Relaxed crystal structures

HfTiW4Au2 (Pmma), relaxed in r2SCAN:
{"group": "Pmma", "cell": {"a": 4.579, "b": 4.578, "c": 12.802}, "sites": [["Au", "2e", 0.25, 0, 0.0686], ["Au", "2f", 0.25, 0.5, 0.9305], ["Ti", "2e", 0.25, 0, 0.8062], ["Hf", "2f", 0.25, 0.5, 0.1873], ["W", "2e", 0.25, 0, 0.3191], ["W", "2f", 0.25, 0.5, 0.6804], ["W", "2e", 0.25, 0, 0.5632], ["W", "2f", 0.25, 0.5, 0.4363]]}

TiW5Ge2 (Pmma), relaxed in r2SCAN:
{"group": "Pmma", "cell": {"a": 4.56, "b": 4.555, "c": 12.019}, "sites": [["Ge", "2e", 0.25, 0, 0.064], ["Ge", "2f", 0.25, 0.5, 0.9327], ["Ti", "2e", 0.25, 0, 0.823], ["W", "2f", 0.25, 0.5, 0.1783], ["W", "2e", 0.25, 0, 0.3066], ["W", "2f", 0.25, 0.5, 0.6937], ["W", "2e", 0.25, 0, 0.567], ["W", "2f", 0.25, 0.5, 0.4356]]}

W3Ge (P4/nmm), no spin, relaxed in r2SCAN:
{"group": "P4/nmm", "origin": 2, "cell": {"a": 3.212, "c": 12.051}, "sites": [["W", "2c", 0.25, 0.25, 0.064], ["W", "2c", 0.25, 0.25, 0.3256], ["W", "2c", 0.25, 0.25, 0.8065], ["Ge", "2c", 0.25, 0.25, 0.5656]]}

Ti4W8Au3 (I4/mmm), relaxed in r2SCAN:
{"group": "I4/mmm", "cell": {"a": 3.195, "c": 47.391}, "sites": [["Au", "2a", 0, 0, 0], ["Ti", "4e", 0, 0, 0.4651], ["W", "4e", 0, 0, 0.0675], ["W", "4e", 0, 0, 0.4004], ["W", "4e", 0, 0, 0.1341], ["W", "4e", 0, 0, 0.3339], ["Ti", "4e", 0, 0, 0.1996], ["Au", "4e", 0, 0, 0.269]]}

Ti4W8Au3 (I4/mmm), relaxed in PBEsol:
{"group": "I4/mmm", "cell": {"a": 3.179, "c": 46.978}, "sites": [["Au", "2a", 0, 0, 0], ["Ti", "4e", 0, 0, 0.4652], ["W", "4e", 0, 0, 0.0673], ["W", "4e", 0, 0, 0.4004], ["W", "4e", 0, 0, 0.1342], ["W", "4e", 0, 0, 0.3336], ["Ti", "4e", 0, 0, 0.1998], ["Au", "4e", 0, 0, 0.2688]]}

Ti2W11Al5 (P2/m), relaxed in r2SCAN:
{"group": "P2/m", "cell": {"a": 4.426, "b": 3.194, "c": 20.092, "beta": 91.58}, "sites": [["Al", "1a", 0, 0, 0], ["W", "1e", 0.5, 0.5, 0], ["W", "2m", 0.5136, 0, 0.1065], ["W", "2n", 0.0143, 0.5, 0.1129], ["W", "2m", 0.0274, 0, 0.2215], ["Ti", "2n", 0.5275, 0.5, 0.2218], ["W", "2m", 0.5412, 0, 0.3356], ["W", "2n", 0.04, 0.5, 0.3328], ["Al", "2m", 0.131, 0, 0.4405], ["Al", "2n", 0.6312, 0.5, 0.441]]}

Ti2W11Al (Cmmm), no spin, relaxed in r2SCAN:
{"group": "Cmmm", "cell": {"a": 4.453, "b": 31.217, "c": 3.176}, "sites": [["Al", "2a", 0, 0, 0], ["W", "2c", 0.5, 0, 0.5], ["W", "4i", 0, 0.4315, 0], ["W", "4j", 0, 0.0727, 0.5], ["W", "4i", 0, 0.1423, 0], ["Ti", "4j", 0, 0.3577, 0.5], ["W", "4i", 0, 0.2851, 0], ["W", "4j", 0, 0.2138, 0.5]]}

Ti4W5Re3Au3 (I4mm), relaxed in r2SCAN:
{"group": "I4mm", "cell": {"a": 3.177, "c": 47.173}, "sites": [["Au", "2a", 0, 0, 0], ["Ti", "2a", 0, 0, 0.5357], ["Re", "2a", 0, 0, 0.0675], ["W", "2a", 0, 0, 0.5995], ["W", "2a", 0, 0, 0.1341], ["Re", "2a", 0, 0, 0.6661], ["Ti", "2a", 0, 0, 0.1987], ["Au", "2a", 0, 0, 0.7307], ["Au", "2a", 0, 0, 0.2681], ["Ti", "2a", 0, 0, 0.7999], ["Re", "2a", 0, 0, 0.3328], ["W", "2a", 0, 0, 0.8648], ["W", "2a", 0, 0, 0.3993], ["W", "2a", 0, 0, 0.9317], ["Ti", "2a", 0, 0, 0.4652]]}

Ti4W8Au3 (I4mm), relaxed in r2SCAN:
{"group": "I4mm", "cell": {"a": 3.176, "c": 48.278}, "sites": [["Ti", "2a", 0, 0, 0], ["W", "2a", 0, 0, 0.5337], ["W", "2a", 0, 0, 0.065], ["W", "2a", 0, 0, 0.5988], ["W", "2a", 0, 0, 0.1305], ["Ti", "2a", 0, 0, 0.6631], ["Au", "2a", 0, 0, 0.1951], ["Au", "2a", 0, 0, 0.7332], ["Ti", "2a", 0, 0, 0.2648], ["Au", "2a", 0, 0, 0.8039], ["Ti", "2a", 0, 0, 0.337], ["W", "2a", 0, 0, 0.8696], ["W", "2a", 0, 0, 0.4012], ["W", "2a", 0, 0, 0.9351], ["W", "2a", 0, 0, 0.4664]]}

Ti4W8Au3 (I4mm), relaxed in r2SCAN:
{"group": "I4mm", "cell": {"a": 3.198, "c": 47.321}, "sites": [["Au", "2a", 0, 0, 0], ["Ti", "2a", 0, 0, 0.5348], ["W", "2a", 0, 0, 0.0676], ["W", "2a", 0, 0, 0.5996], ["Ti", "2a", 0, 0, 0.1335], ["Au", "2a", 0, 0, 0.6648], ["Au", "2a", 0, 0, 0.2029], ["Ti", "2a", 0, 0, 0.7342], ["W", "2a", 0, 0, 0.2676], ["W", "2a", 0, 0, 0.7999], ["W", "2a", 0, 0, 0.334], ["W", "2a", 0, 0, 0.8664], ["W", "2a", 0, 0, 0.4005], ["W", "2a", 0, 0, 0.9329], ["Ti", "2a", 0, 0, 0.4653]]}
